Relaxed structures from a DFT study of one Fe atom on free-standing graphene with a divacancy whose 4 rim atoms each carry one H

They can include metastable forms and reference structures, such as a clean host or a free molecule. Learned potentials proposed many of the starting structures, and made any amorphous part.

A slab (C70FeH4), relaxed in r2SCAN+rVV10:
75
Lattice="14.7285 0 0 -7.3642 12.7552 0 0 0 14" pbc="T T F"
H 13.696 0.158 5.976
H -6.709 11.936 5.962
C 6.737 10.219 6.196
C 5.481 10.945 6.199
C 5.511 8.117 6.43
C 4.273 8.832 6.431
C 6.739 8.809 6.366
C 4.258 10.241 6.368
C 7.952 10.931 6.35
C 5.491 12.353 6.359
C 7.974 8.133 6.513
C 3.055 10.973 6.516
C 11.667 0.343 6.63
C 6.754 6.013 6.619
C 5.521 6.715 6.564
C 7.98 6.719 6.607
C 3.054 8.139 6.564
C 1.829 8.857 6.619
C 9.2 8.857 6.616
C -5.537 10.275 6.622
C 1.827 10.271 6.607
C 3.07 12.397 6.62
C 9.211 0.35 6.722
C 6.761 4.599 6.716
C 4.292 6.018 6.667
C 9.211 6.016 6.704
C 3.064 6.727 6.667
C 10.431 6.732 6.735
C -4.303 8.153 6.718
C 0.601 8.155 6.715
C -0.625 8.865 6.749
C 0.603 10.985 6.704
C 0.613 12.401 6.736
C 6.755 0.356 6.794
C 6.762 1.774 6.802
C 9.222 1.765 6.765
C 7.992 2.477 6.772
C 10.458 2.466 6.82
C 5.533 3.898 6.786
C 7.988 3.892 6.751
C 10.446 3.893 6.824
C 4.302 4.611 6.79
C 9.218 4.599 6.759
C 11.665 4.612 6.841
C -3.07 6.029 6.794
C 1.841 6.032 6.789
C -1.846 6.744 6.801
C 0.608 6.742 6.785
C -1.852 8.16 6.77
C -3.084 8.869 6.761
C -3.095 10.291 6.815
C -0.628 10.284 6.757
C -4.325 10.998 6.849
C -1.853 10.994 6.821
C -1.84 12.409 6.839
C 4.305 0.369 6.948
C 11.686 1.754 6.856
C 5.538 2.487 6.85
C 3.082 3.919 6.929
C 1.851 4.629 6.929
C -0.616 6.041 6.85
C 4.308 1.786 6.964
C -1.834 3.914 6.951
C -0.609 4.625 6.966
C 3.092 2.51 7.06
C 12.908 2.498 7.072
C 0.626 3.934 7.061
C -4.294 12.428 7.064
C 1.886 1.814 7.307
C 0.626 2.542 7.31
C 1.938 0.429 7.384
C -0.599 1.896 7.393
H 14.116 0.866 7.71
H -6.314 12.659 7.695
Fe 6.532 11.313 8.038

A slab (C70FeH4, net moment 2 μB), relaxed in r2SCAN+rVV10:
75
Lattice="14.7285 0 0 -7.3642 12.7552 0 0 0 14" pbc="T T F"
H 13.67 0.135 5.404
H -6.719 11.907 5.404
C 7.983 10.881 5.732
C 5.43 12.355 5.732
C 6.752 10.237 5.798
C 5.488 10.966 5.798
C 6.744 8.839 6.045
C 4.282 10.261 6.045
C 11.663 0.34 6.104
C 5.517 8.138 6.147
C 4.287 8.848 6.147
C -5.538 10.272 6.103
C 7.975 8.143 6.159
C 9.199 8.853 6.209
C 3.063 10.979 6.159
C 3.067 12.394 6.209
C 9.209 0.352 6.324
C 9.217 1.768 6.344
C 4.298 6.028 6.349
C 6.755 6.02 6.295
C 9.207 6.021 6.343
C 3.07 6.737 6.349
C 5.524 6.73 6.265
C 7.979 6.725 6.266
C 3.065 8.149 6.265
C -4.301 8.152 6.324
C -3.079 8.867 6.344
C 1.835 8.86 6.295
C 1.833 10.273 6.266
C 0.61 10.984 6.343
C 6.756 0.357 6.421
C 6.761 1.773 6.434
C 11.687 1.765 6.363
C 7.99 2.477 6.386
C 10.456 2.473 6.371
C 5.531 3.9 6.432
C 7.986 3.897 6.38
C 10.442 3.894 6.422
C 4.305 4.614 6.435
C 6.759 4.605 6.369
C 9.212 4.604 6.384
C -3.07 6.03 6.421
C 1.842 6.036 6.435
C -1.847 6.743 6.434
C 0.611 6.74 6.433
C 10.432 6.736 6.363
C -1.851 8.159 6.386
C 0.607 8.157 6.37
C -0.619 8.865 6.38
C -3.087 10.292 6.371
C -0.62 10.28 6.384
C -4.316 11.004 6.363
C -1.85 10.991 6.422
C 0.616 12.403 6.363
C 5.534 2.485 6.49
C 3.081 3.914 6.525
C 1.848 4.626 6.525
C 11.661 4.611 6.459
C -0.616 6.035 6.49
C -1.839 12.405 6.458
C 4.304 0.356 6.573
C 4.308 1.782 6.588
C 3.091 2.506 6.624
C 12.884 2.489 6.643
C -1.845 3.906 6.573
C 0.624 3.931 6.624
C -0.612 4.623 6.588
C -4.288 12.403 6.643
C 1.866 1.804 6.762
C 0.628 2.519 6.762
C 1.913 0.404 6.976
H 14.092 0.773 6.995
C -0.609 1.86 6.977
H -6.377 12.592 6.995
Fe 0.622 1.083 8.596

A slab (C70FeH4), relaxed in r2SCAN+rVV10:
75
Lattice="14.7285 0 0 -7.3642 12.7552 0 0 0 14" pbc="T T F"
H 6.096 12.701 5.644
H -6.646 11.694 5.759
H -0.244 1.386 6.001
C 5.401 12.309 6.401
C 7.973 10.863 6.523
C 6.718 10.188 6.62
C 5.464 10.908 6.608
C 11.627 0.337 6.715
C 11.685 1.769 6.868
C -5.527 10.244 6.881
C 3.049 12.396 6.942
C -0.505 1.827 6.999
C 10.451 2.471 7.022
C 12.919 2.473 7.022
C 7.972 8.128 7.039
C 6.732 8.819 6.954
C 9.202 8.836 7.029
C 4.267 10.24 6.954
C 3.05 10.973 7.013
C 9.192 0.353 7.071
C 9.211 1.77 7.075
C 10.444 3.886 7.143
C 5.511 8.132 7.142
C 4.283 8.842 7.149
C -4.328 10.996 7.087
Fe 7.32 12.602 7.106
C 6.734 0.358 7.21
C 6.751 1.773 7.245
C 7.984 2.477 7.185
C -1.83 3.881 7.239
C 7.984 3.894 7.22
C 9.212 4.595 7.194
C 11.668 4.594 7.216
C 9.209 6.012 7.199
C 7.978 6.719 7.172
C 10.434 6.723 7.211
C -4.299 8.139 7.163
C -3.082 8.863 7.189
C -3.093 10.285 7.165
C -0.632 10.282 7.24
C 1.826 10.277 7.173
C -1.865 10.991 7.212
C 0.597 10.988 7.194
C -1.867 12.408 7.218
C 0.6 12.404 7.159
C 4.265 0.362 7.279
C 5.526 2.484 7.347
C 6.756 4.603 7.292
C -3.066 6.016 7.26
C 6.752 6.017 7.253
C -1.849 6.738 7.312
C 5.524 6.729 7.283
C -1.854 8.156 7.273
C 3.06 8.154 7.304
C -0.627 8.868 7.291
C 1.83 8.864 7.287
C -4.342 12.414 7.257
C 4.298 1.784 7.388
C 0.659 2.557 7.406
C 5.53 3.903 7.372
C -0.614 4.621 7.393
C 4.309 4.623 7.445
C -0.62 6.033 7.397
C 4.3 6.036 7.403
C 0.608 6.748 7.435
C 3.071 6.748 7.421
C 0.603 8.161 7.352
C 1.796 0.406 7.468
C 1.862 1.842 7.485
C 3.088 2.518 7.476
C 0.629 3.947 7.505
C 3.083 3.931 7.509
C 1.844 6.052 7.494
C 1.856 4.644 7.55
H -6.209 12.733 8.356

A slab (C70FeH4, net moment 4 μB), relaxed in r2SCAN+rVV10:
75
Lattice="14.7285 0 0 -7.3642 12.7552 0 0 0 14" pbc="T T F"
H 13.485 0.086 5.695
H -6.67 11.722 5.694
C 6.703 10.201 6.477
C 5.482 10.907 6.477
C 6.728 8.817 6.639
C 4.271 10.236 6.639
C 7.927 10.964 6.551
C 5.53 12.348 6.551
C 5.501 8.116 6.736
C 4.277 8.823 6.737
C 11.692 0.34 6.847
C 7.973 8.136 6.778
C -5.553 10.296 6.846
C 3.058 10.973 6.778
Fe 0.05 0.089 6.928
C 6.751 6.014 6.918
C 5.519 6.714 6.883
C 7.98 6.727 6.882
C 3.054 8.137 6.883
C 1.832 8.854 6.918
C 9.19 8.869 6.869
C 1.834 10.276 6.883
C 3.085 12.394 6.869
C 9.22 0.349 6.981
C 9.224 1.768 7.019
C 7.993 2.478 7.044
C 7.989 3.893 7.028
C 6.757 4.604 7.016
C 9.216 4.6 7.023
C 4.295 6.021 7
C 9.21 6.021 6.973
C 3.066 6.732 7
C 10.428 6.74 7.003
C -4.31 8.16 6.981
C -1.852 8.162 7.044
C 0.607 8.155 7.016
C -3.083 8.873 7.018
C -0.625 8.866 7.028
C -0.625 10.282 7.023
C 0.608 10.987 6.973
C 0.621 12.402 7.003
C 6.754 0.357 7.07
C 6.761 1.772 7.089
C 11.695 1.751 7.065
C 10.456 2.469 7.052
C 5.533 3.903 7.106
C 10.445 3.889 7.069
C 4.308 4.617 7.125
C 11.667 4.611 7.104
C -3.069 6.029 7.07
C 1.843 6.04 7.125
C -1.847 6.742 7.089
C 0.612 6.744 7.107
C -3.091 10.291 7.051
C -4.332 11.005 7.064
C -1.856 10.991 7.069
C -1.842 12.41 7.104
C 4.298 0.365 7.222
C 5.535 2.484 7.162
C -1.834 3.906 7.222
C -0.617 6.036 7.162
C 4.311 1.786 7.279
C 12.905 2.484 7.283
C 3.085 3.93 7.274
C -0.61 4.627 7.28
C 1.86 4.638 7.274
C -4.303 12.419 7.282
C 3.095 2.521 7.4
C 0.635 3.942 7.4
C 1.886 0.411 7.587
C -0.588 1.84 7.586
C 1.888 1.844 7.616
C 0.651 2.558 7.616
H 14.03 0.971 8.306
H -6.176 12.637 8.306

A slab (C70FeH4), relaxed in r2SCAN+rVV10:
75
Lattice="14.7285 0 0 -7.3642 12.7552 0 0 0 14" pbc="T T F"
H 13.485 0.083 5.695
H -6.673 11.72 5.694
C 6.701 10.198 6.478
C 5.48 10.904 6.478
C 6.726 8.814 6.641
C 4.269 10.233 6.642
C 7.925 10.961 6.551
C 5.529 12.345 6.551
C 5.5 8.114 6.741
C 4.275 8.82 6.741
C 11.691 0.337 6.847
C 7.971 8.133 6.78
C -5.555 10.294 6.846
C 3.057 10.971 6.781
Fe 0.048 0.085 6.929
C 6.749 6.012 6.922
C 5.517 6.712 6.888
C 7.979 6.725 6.886
C 3.052 8.135 6.889
C 1.83 8.852 6.923
C 9.189 8.867 6.87
C 1.833 10.273 6.887
C 3.083 12.392 6.871
C 9.219 0.346 6.982
C 9.223 1.765 7.02
C 7.991 2.476 7.047
C 7.988 3.891 7.031
C 6.756 4.602 7.021
C 9.214 4.598 7.025
C 4.294 6.019 7.006
C 9.208 6.019 6.975
C 3.064 6.729 7.006
C 10.427 6.737 7.004
C -4.311 8.157 6.981
C -1.853 8.16 7.047
C 0.606 8.153 7.021
C -3.084 8.871 7.02
C -0.626 8.864 7.031
C -0.627 10.28 7.026
C 0.607 10.985 6.977
C 0.62 12.399 7.005
C 6.753 0.355 7.072
C 11.693 1.749 7.065
C 6.76 1.77 7.092
C 10.455 2.466 7.052
C 5.532 3.9 7.112
C 10.444 3.887 7.07
C 4.306 4.614 7.13
C 11.665 4.608 7.104
C -3.071 6.026 7.071
C 1.842 6.037 7.13
C -1.848 6.74 7.091
C 0.611 6.742 7.111
C -3.093 10.288 7.052
C -4.334 11.002 7.065
C -1.857 10.989 7.071
C -1.844 12.408 7.106
C 4.296 0.363 7.224
C 5.533 2.482 7.167
C -1.835 3.903 7.223
C -0.619 6.034 7.166
C 4.309 1.783 7.282
C 12.903 2.481 7.283
C 3.084 3.928 7.279
C -0.612 4.624 7.282
C 1.858 4.635 7.278
C -4.305 12.416 7.283
C 3.093 2.518 7.403
C 0.633 3.939 7.402
C 1.885 0.408 7.587
C -0.59 1.837 7.587
C 1.887 1.841 7.617
C 0.65 2.555 7.617
H 14.028 0.968 8.306
H -6.178 12.633 8.305
